Relaxed structures: ScHf4N5

In ScHf4N5, one N atom in 15 (site 1 of 3) was replaced by O or P. All runs used one cell of 30 atoms, in which the atoms and the lattice relaxed.

ScHf4N5 (C2/m), relaxed in r2SCAN:
{"group": "C2/m", "cell": {"a": 5.534, "b": 3.195, "c": 13.178, "beta": 97.97}, "sites": [["Hf", "4i", 0.1002, 0.5, 0.8008], ["Hf", "4i", 0.2001, 0, 0.6004], ["N", "2d", 0, 0.5, 0.5], ["N", "4i", 0.0997, 0, 0.2991], ["N", "4i", 0.2005, 0.5, 0.1014], ["Sc", "2a", 0, 0, 0]]}

ScHf4N5 (C2/m), relaxed in PBEsol:
{"group": "C2/m", "cell": {"a": 5.503, "b": 3.177, "c": 13.104, "beta": 97.97}, "sites": [["Hf", "4i", 0.1003, 0.5, 0.8011], ["Hf", "4i", 0.2001, 0, 0.6005], ["N", "2d", 0, 0.5, 0.5], ["N", "4i", 0.0997, 0, 0.2991], ["N", "4i", 0.2004, 0.5, 0.1009], ["Sc", "2a", 0, 0, 0]]}

ScHf4N5 (C2/m), relaxed in r2SCAN+D3(BJ)-ATM:
{"group": "C2/m", "cell": {"a": 5.523, "b": 3.188, "c": 13.152, "beta": 97.97}, "sites": [["Hf", "4i", 0.1003, 0.5, 0.8008], ["Hf", "4i", 0.2001, 0, 0.6005], ["N", "2d", 0, 0.5, 0.5], ["N", "4i", 0.0997, 0, 0.2991], ["N", "4i", 0.2005, 0.5, 0.1012], ["Sc", "2a", 0, 0, 0]]}

ScHf4N5 (C2/m), relaxed in HSE06:
{"group": "C2/m", "cell": {"a": 5.526, "b": 3.19, "c": 13.163, "beta": 97.97}, "sites": [["Hf", "4i", 0.1001, 0.5, 0.8005], ["Hf", "4i", 0.2002, 0, 0.6007], ["N", "2d", 0, 0.5, 0.5], ["N", "4i", 0.0997, 0, 0.2989], ["N", "4i", 0.2003, 0.5, 0.1006], ["Sc", "2a", 0, 0, 0]]}

ScHf4N5 (C2/m), relaxed in HSE12s:
{"group": "C2/m", "cell": {"a": 5.518, "b": 3.186, "c": 13.145, "beta": 97.98}, "sites": [["Hf", "4i", 0.1001, 0.5, 0.8004], ["Hf", "4i", 0.2003, 0, 0.6007], ["N", "2d", 0, 0.5, 0.5], ["N", "4i", 0.0996, 0, 0.2989], ["N", "4i", 0.2002, 0.5, 0.1004], ["Sc", "2a", 0, 0, 0]]}

O substituting for N (site 1 of 3) in ScHf4N5 (C2/m), 1 in 15, relaxed in r2SCAN:
{"group": "C2/m", "cell": {"a": 5.539, "b": 9.591, "c": 13.181, "beta": 98.04}, "sites": [["Hf", "4i", 0.0999, 0.5, 0.7995], ["Hf", "4i", 0.1867, 0, 0.6028], ["Hf", "8j", 0.1008, 0.1666, 0.8017], ["Hf", "8j", 0.208, 0.3261, 0.6031], ["N", "4h", 0, 0.1667, 0.5], ["N", "4i", 0.1025, 0, 0.2997], ["N", "4i", 0.1999, 0.5, 0.1013], ["N", "8j", 0.0985, 0.3348, 0.2996], ["N", "8j", 0.2007, 0.1664, 0.1012], ["O", "2d", 0, 0.5, 0.5], ["Sc", "2a", 0, 0, 0], ["Sc", "4g", 0, 0.3335, 0]]}

O substituting for N (site 1 of 3) in ScHf4N5 (C2/m), 1 in 15, relaxed in PBEsol:
{"group": "C2/m", "cell": {"a": 5.508, "b": 9.536, "c": 13.106, "beta": 98.03}, "sites": [["Hf", "4i", 0.0999, 0.5, 0.7998], ["Hf", "4i", 0.1881, 0, 0.6026], ["Hf", "8j", 0.1009, 0.1666, 0.802], ["Hf", "8j", 0.2072, 0.3269, 0.6028], ["N", "4h", 0, 0.1667, 0.5], ["N", "4i", 0.1016, 0, 0.2996], ["N", "4i", 0.1997, 0.5, 0.1008], ["N", "8j", 0.0989, 0.3344, 0.2996], ["N", "8j", 0.2005, 0.1663, 0.1007], ["O", "2d", 0, 0.5, 0.5], ["Sc", "2a", 0, 0, 0], ["Sc", "4g", 0, 0.3335, 0]]}

O substituting for N (site 1 of 3) in ScHf4N5 (C2/m), 1 in 15, relaxed in r2SCAN+D3(BJ)-ATM:
{"group": "C2/m", "cell": {"a": 5.528, "b": 9.572, "c": 13.154, "beta": 98.04}, "sites": [["Hf", "4i", 0.0999, 0.5, 0.7996], ["Hf", "4i", 0.187, 0, 0.6028], ["Hf", "8j", 0.1008, 0.1666, 0.8018], ["Hf", "8j", 0.2079, 0.3263, 0.6031], ["N", "4h", 0, 0.1667, 0.5], ["N", "4i", 0.1025, 0, 0.2996], ["N", "4i", 0.1998, 0.5, 0.1012], ["N", "8j", 0.0985, 0.3348, 0.2996], ["N", "8j", 0.2006, 0.1664, 0.101], ["O", "2d", 0, 0.5, 0.5], ["Sc", "2a", 0, 0, 0], ["Sc", "4g", 0, 0.3335, 0]]}

O substituting for N (site 1 of 3) in ScHf4N5 (C2/m), 1 in 15, relaxed in HSE06:
{"group": "C2/m", "cell": {"a": 5.532, "b": 9.578, "c": 13.162, "beta": 98.04}, "sites": [["Hf", "4i", 0.0998, 0.5, 0.7992], ["Hf", "4i", 0.1874, 0, 0.6029], ["Hf", "8j", 0.1007, 0.1666, 0.8014], ["Hf", "8j", 0.2077, 0.3264, 0.6032], ["N", "4h", 0, 0.1667, 0.5], ["N", "4i", 0.1021, 0, 0.2995], ["N", "4i", 0.1996, 0.5, 0.1005], ["N", "8j", 0.0986, 0.3347, 0.2995], ["N", "8j", 0.2004, 0.1663, 0.1004], ["O", "2d", 0, 0.5, 0.5], ["Sc", "2a", 0, 0, 0], ["Sc", "4g", 0, 0.3335, 0]]}

O substituting for N (site 1 of 3) in ScHf4N5 (C2/m), 1 in 15, relaxed in HSE12s:
{"group": "C2/m", "cell": {"a": 5.523, "b": 9.564, "c": 13.14, "beta": 98.04}, "sites": [["Hf", "4i", 0.0999, 0.5, 0.7992], ["Hf", "4i", 0.1882, 0, 0.6029], ["Hf", "8j", 0.1005, 0.1666, 0.8011], ["Hf", "8j", 0.2074, 0.3269, 0.6031], ["N", "4h", 0, 0.1667, 0.5], ["N", "4i", 0.1021, 0, 0.2995], ["N", "4i", 0.1995, 0.5, 0.1004], ["N", "8j", 0.0986, 0.3347, 0.2994], ["N", "8j", 0.2004, 0.1663, 0.1003], ["O", "2d", 0, 0.5, 0.5], ["Sc", "2a", 0, 0, 0], ["Sc", "4g", 0, 0.3335, 0]]}

P substituting for N (site 1 of 3) in ScHf4N5 (C2/m), 1 in 15, relaxed in r2SCAN:
{"group": "C2/m", "cell": {"a": 5.596, "b": 9.691, "c": 13.351, "beta": 97.99}, "sites": [["Hf", "4i", 0.1009, 0.5, 0.8027], ["Hf", "4i", 0.1813, 0, 0.608], ["Hf", "8j", 0.1015, 0.1667, 0.8046], ["Hf", "8j", 0.2134, 0.3225, 0.6079], ["N", "4h", 0, 0.1668, 0.5], ["N", "4i", 0.1028, 0, 0.2922], ["N", "4i", 0.2004, 0.5, 0.0996], ["N", "8j", 0.0946, 0.3359, 0.2921], ["N", "8j", 0.1996, 0.1669, 0.0995], ["P", "2d", 0, 0.5, 0.5], ["Sc", "2a", 0, 0, 0], ["Sc", "4g", 0, 0.3339, 0]]}

P substituting for N (site 1 of 3) in ScHf4N5 (C2/m), 1 in 15, relaxed in PBEsol:
{"group": "C2/m", "cell": {"a": 5.564, "b": 9.635, "c": 13.27, "beta": 97.99}, "sites": [["Hf", "4i", 0.101, 0.5, 0.8031], ["Hf", "4i", 0.1813, 0, 0.608], ["Hf", "8j", 0.1017, 0.1667, 0.8051], ["Hf", "8j", 0.2134, 0.3226, 0.608], ["N", "4h", 0, 0.1668, 0.5], ["N", "4i", 0.1028, 0, 0.2926], ["N", "4i", 0.2003, 0.5, 0.0991], ["N", "8j", 0.0948, 0.3359, 0.2925], ["N", "8j", 0.1994, 0.167, 0.0991], ["P", "2d", 0, 0.5, 0.5], ["Sc", "2a", 0, 0, 0], ["Sc", "4g", 0, 0.3339, 0]]}

P substituting for N (site 1 of 3) in ScHf4N5 (C2/m), 1 in 15, relaxed in r2SCAN+D3(BJ)-ATM:
{"group": "C2/m", "cell": {"a": 5.584, "b": 9.671, "c": 13.323, "beta": 97.99}, "sites": [["Hf", "4i", 0.101, 0.5, 0.8029], ["Hf", "4i", 0.1815, 0, 0.608], ["Hf", "8j", 0.1015, 0.1667, 0.8046], ["Hf", "8j", 0.2133, 0.3226, 0.6079], ["N", "4h", 0, 0.1668, 0.5], ["N", "4i", 0.1028, 0, 0.2922], ["N", "4i", 0.2003, 0.5, 0.0995], ["N", "8j", 0.0946, 0.336, 0.2921], ["N", "8j", 0.1996, 0.1669, 0.0994], ["P", "2d", 0, 0.5, 0.5], ["Sc", "2a", 0, 0, 0], ["Sc", "4g", 0, 0.3339, 0]]}

P substituting for N (site 1 of 3) in ScHf4N5 (C2/m), 1 in 15, relaxed in HSE06:
{"group": "C2/m", "cell": {"a": 5.589, "b": 9.679, "c": 13.336, "beta": 98.0}, "sites": [["Hf", "4i", 0.1008, 0.5, 0.8024], ["Hf", "4i", 0.1815, 0, 0.6082], ["Hf", "8j", 0.1014, 0.1667, 0.8043], ["Hf", "8j", 0.2134, 0.3226, 0.6081], ["N", "4h", 0, 0.1667, 0.5], ["N", "4i", 0.1025, 0, 0.2921], ["N", "4i", 0.2001, 0.5, 0.0988], ["N", "8j", 0.0948, 0.3358, 0.2921], ["N", "8j", 0.1994, 0.1669, 0.0987], ["P", "2d", 0, 0.5, 0.5], ["Sc", "2a", 0, 0, 0], ["Sc", "4g", 0, 0.3339, 0]]}

P substituting for N (site 1 of 3) in ScHf4N5 (C2/m), 1 in 15, relaxed in HSE12s:
{"group": "C2/m", "cell": {"a": 5.581, "b": 9.666, "c": 13.317, "beta": 98.0}, "sites": [["Hf", "4i", 0.1008, 0.5, 0.8024], ["Hf", "4i", 0.1817, 0, 0.6081], ["Hf", "8j", 0.1013, 0.1667, 0.8042], ["Hf", "8j", 0.2133, 0.3228, 0.608], ["N", "4h", 0, 0.1667, 0.5], ["N", "4i", 0.1022, 0, 0.292], ["N", "4i", 0.2, 0.5, 0.0987], ["N", "8j", 0.0949, 0.3357, 0.292], ["N", "8j", 0.1994, 0.1668, 0.0986], ["P", "2d", 0, 0.5, 0.5], ["Sc", "2a", 0, 0, 0], ["Sc", "4g", 0, 0.3339, 0]]}
